Relaxed structures from a DFT study of Sn(NMe2)4 adsorbed on bare anatase TiO2(101)

They can include metastable forms and reference structures, such as a clean host or a free molecule. Learned potentials proposed many of the starting structures, and made any amorphous part.

A slab (C8H24N4O160SnTi80), relaxed in r2SCAN+rVV10 with the first 60 atoms held:
277
Lattice="15.2732 0 0 -6.3596 12.6643 0 0 0 37" pbc="T T F"
O 1.022 1.132 5
O 8.659 1.132 5
O -1.777 3.665 5
O 5.859 3.665 5
O 3.06 6.198 5
O 10.697 6.198 5
O 0.261 8.731 5
O 7.897 8.731 5
O -2.538 11.264 5
O 5.098 11.264 5
O 3.832 1.424 5.66
O 11.469 1.424 5.66
O 1.033 3.957 5.66
O 8.669 3.957 5.66
O -1.767 6.49 5.66
O 5.87 6.49 5.66
O 3.071 9.023 5.66
O 10.707 9.023 5.66
O 0.272 11.556 5.66
O 7.908 11.556 5.66
Ti 2.092 2.314 5.878
Ti 9.729 2.314 5.878
Ti -0.707 4.847 5.878
Ti 6.929 4.847 5.878
Ti -3.506 7.38 5.878
Ti 4.13 7.38 5.878
Ti 1.331 9.913 5.878
Ti 8.968 9.913 5.878
Ti -1.468 12.445 5.878
Ti 6.168 12.445 5.878
Ti 0.23 0.257 6.408
Ti 7.866 0.257 6.408
O 6.208 1.238 6.402
O 13.845 1.238 6.402
Ti 5.067 2.79 6.408
Ti 12.704 2.79 6.408
O 3.409 3.77 6.402
O 11.046 3.77 6.402
Ti 2.268 5.323 6.408
Ti 9.905 5.323 6.408
O 0.61 6.303 6.402
O 8.247 6.303 6.402
Ti -0.531 7.856 6.408
Ti 7.105 7.856 6.408
O -2.189 8.836 6.402
O 5.447 8.836 6.402
Ti -3.331 10.389 6.408
Ti 4.306 10.389 6.408
O -4.988 11.369 6.402
O 2.648 11.369 6.402
O 1.455 1.611 7.378
O 9.092 1.611 7.378
O -1.344 4.144 7.378
O 6.293 4.144 7.378
O 3.494 6.676 7.378
O 11.13 6.676 7.378
O 0.694 9.209 7.378
O 8.331 9.209 7.378
O -2.105 11.742 7.378
O 5.532 11.742 7.378
O 4.783 2.474 8.446
O 1.984 5.007 8.445
O -0.815 7.54 8.449
O 6.823 7.54 8.449
O 4.024 10.074 8.446
O 12.413 2.47 8.465
O 9.622 5.002 8.451
O -3.617 10.074 8.45
O 1.219 12.605 8.454
O 8.855 12.605 8.451
Ti 1.111 1.24 9.323
Ti 8.751 1.228 9.303
Ti -1.704 3.747 9.32
Ti 5.961 3.769 9.32
Ti 3.16 6.299 9.319
Ti 10.793 6.3 9.322
Ti 0.356 8.834 9.319
Ti 7.995 8.839 9.321
Ti -2.447 11.373 9.32
Ti 5.196 11.377 9.318
O 2.78 0.266 9.384
O 10.417 0.265 9.392
O -0.021 2.798 9.386
O 7.623 2.795 9.387
O 4.827 5.333 9.383
O 12.458 5.329 9.389
O 2.025 7.864 9.382
O 9.662 7.867 9.384
O -0.779 10.397 9.384
O 6.861 10.4 9.385
O 5.188 0.113 9.923
O 12.823 0.111 9.936
O 2.388 2.645 9.92
O 10.027 2.642 9.936
O -0.407 5.18 9.919
O 7.232 5.175 9.925
O -3.206 7.71 9.922
O 4.432 7.711 9.924
O 1.629 10.243 9.916
O 9.267 10.245 9.93
Ti 4.041 1.666 9.981
Ti 11.671 1.656 10.05
Ti 1.237 4.2 9.981
Ti 8.89 4.191 9.992
Ti -1.548 6.718 9.986
Ti 6.089 6.727 9.986
Ti -4.348 9.256 9.988
Ti 3.284 9.258 9.978
Ti 0.47 11.777 10.012
Ti 8.123 11.794 9.991
O 8.045 0.445 10.844
O 0.4 0.451 10.848
O 5.238 2.986 10.841
O 2.444 5.513 10.839
O 10.078 5.516 10.847
O 7.285 8.049 10.845
O -0.359 8.056 10.847
O -3.152 10.581 10.849
O 4.48 10.588 10.844
O 12.877 2.98 10.86
O 3.768 1.348 11.947
O 0.965 3.884 11.947
O -1.829 6.418 11.948
O 2.996 8.959 11.936
O 11.394 1.341 12.001
O 8.604 3.882 11.961
O 5.812 6.415 11.952
O 10.643 8.95 11.954
O 0.199 11.47 11.967
O 7.835 11.483 11.961
Ti 0.112 0.144 12.816
Ti 7.767 0.14 12.752
Ti 12.56 2.629 12.826
Ti 4.969 2.673 12.802
Ti 2.166 5.195 12.802
Ti 9.8 5.199 12.815
Ti -0.634 7.74 12.804
Ti 7.003 7.742 12.806
Ti -3.44 10.282 12.806
Ti 4.209 10.291 12.789
O 6.624 1.695 12.862
O 14.242 1.683 12.888
O 3.818 4.218 12.871
O 11.451 4.214 12.876
O 1.018 6.755 12.86
O 8.655 6.753 12.878
O -1.781 9.291 12.894
O 5.862 9.294 12.863
O -4.585 11.819 12.877
O 3.053 11.819 12.903
O 1.38 1.539 13.397
O 9.018 1.533 13.445
O -1.412 4.068 13.405
O 6.223 4.068 13.41
O 3.431 6.597 13.384
O 11.063 6.596 13.406
Ti 2.295 8.155 13.445
O 0.621 9.129 13.443
O 8.265 9.132 13.418
O -2.183 11.667 13.433
Ti 3.043 0.575 13.465
Ti 0.238 3.107 13.469
Ti 7.895 3.092 13.486
Ti -2.542 5.609 13.46
Ti 5.096 5.63 13.473
Ti 9.932 8.153 13.47
Ti 7.13 10.694 13.485
O 5.455 11.661 13.454
Ti 10.658 0.543 13.642
Ti -0.536 10.673 13.557
O 4.224 1.867 14.341
O 1.426 4.395 14.343
O -1.376 6.926 14.344
O 6.266 6.928 14.348
O 3.484 9.44 14.322
O 0.668 12.031 14.321
O 11.867 1.873 14.394
O 9.079 4.39 14.36
O -4.165 9.454 14.351
O 8.301 11.995 14.36
O 2.688 0.234 15.41
O -0.082 2.733 15.42
O 7.533 2.77 15.431
O 4.759 5.262 15.423
O 12.401 5.257 15.406
O 2.01 7.755 15.386
O 9.612 7.793 15.42
O 6.814 10.311 15.429
O 10.353 0.213 15.525
O -0.808 10.392 15.502
Ti 0.449 11.753 16.224
Ti 3.208 9.195 16.311
O 2.099 10.756 16.287
O 5.599 0.602 16.366
O 13.232 0.563 16.416
Ti 11.531 1.496 16.429
Ti 3.943 1.556 16.375
O 2.804 3.116 16.386
O 10.434 3.093 16.441
Ti 1.148 4.073 16.386
Ti 8.793 4.088 16.401
O 0.025 5.642 16.378
O 7.66 5.647 16.396
Ti -1.622 6.606 16.351
Ti 5.997 6.617 16.385
O -2.737 8.207 16.442
O 4.851 8.16 16.391
Ti -4.44 9.179 16.363
O 9.677 10.701 16.404
Ti 8.003 11.689 16.401
Ti -0.738 2.036 16.915
Ti 6.901 2.061 16.926
Ti 11.778 4.544 16.908
Ti 4.122 4.571 16.926
Ti 1.365 7.098 16.889
Ti 8.986 7.097 16.924
Ti 6.171 9.605 16.922
Ti -4.294 12.176 16.9
O 7.974 0.44 17.102
O 10.036 5.454 17.146
O -0.369 7.977 17.108
Ti -1.5 9.573 17.102
O 4.435 10.493 17.123
O -3.202 10.553 17.072
O 0.331 0.385 17.15
O 5.158 2.923 17.174
O 12.823 2.919 17.151
O 2.388 5.456 17.17
O 7.234 7.977 17.156
Ti 3.289 12.1 17.216
O 3.159 0.669 17.792
O 0.354 3.209 17.795
O 7.982 3.226 17.816
O -2.416 5.736 17.77
O 5.203 5.746 17.802
O 10.065 8.288 17.791
O 2.348 8.377 17.756
O 7.218 10.805 17.813
O -0.158 10.906 17.796
O 10.835 0.662 17.895
H 5.936 0.561 19.095
N -1.565 9.435 19.243
N 2.586 11.498 19.245
H -1.228 7.343 19.351
H -2.436 11.369 19.446
H 3.543 9.611 19.469
H 8.343 0.855 19.557
H -2.899 7.831 19.594
H -3.573 10.006 19.578
H 0.761 7.402 19.702
Sn 0.503 10.485 19.681
H 4.611 11.024 19.662
C -1.858 8.106 19.795
C -2.564 10.356 19.824
C 3.611 10.623 19.863
C 8.96 0.094 20.031
H 9.983 0.476 20.079
C 5.746 0.59 20.173
H 4.671 0.793 20.288
H 2.381 7.491 20.406
H 6.294 1.445 20.601
C 1.313 7.663 20.604
N -0.241 12.001 20.781
H -1.699 8.105 20.88
H -2.472 10.377 20.914
H 3.489 10.593 20.947
N 1.025 9.023 21.009
H 2.231 12.598 21.048
H 0.996 6.969 21.394
H 2.785 9.073 22.211
C 1.724 9.359 22.235
C -0.655 11.89 22.157
H -1.716 12.159 22.274
H 1.668 10.427 22.451
H -0.536 10.869 22.523
H -0.079 12.556 22.821
H 1.263 8.826 23.079
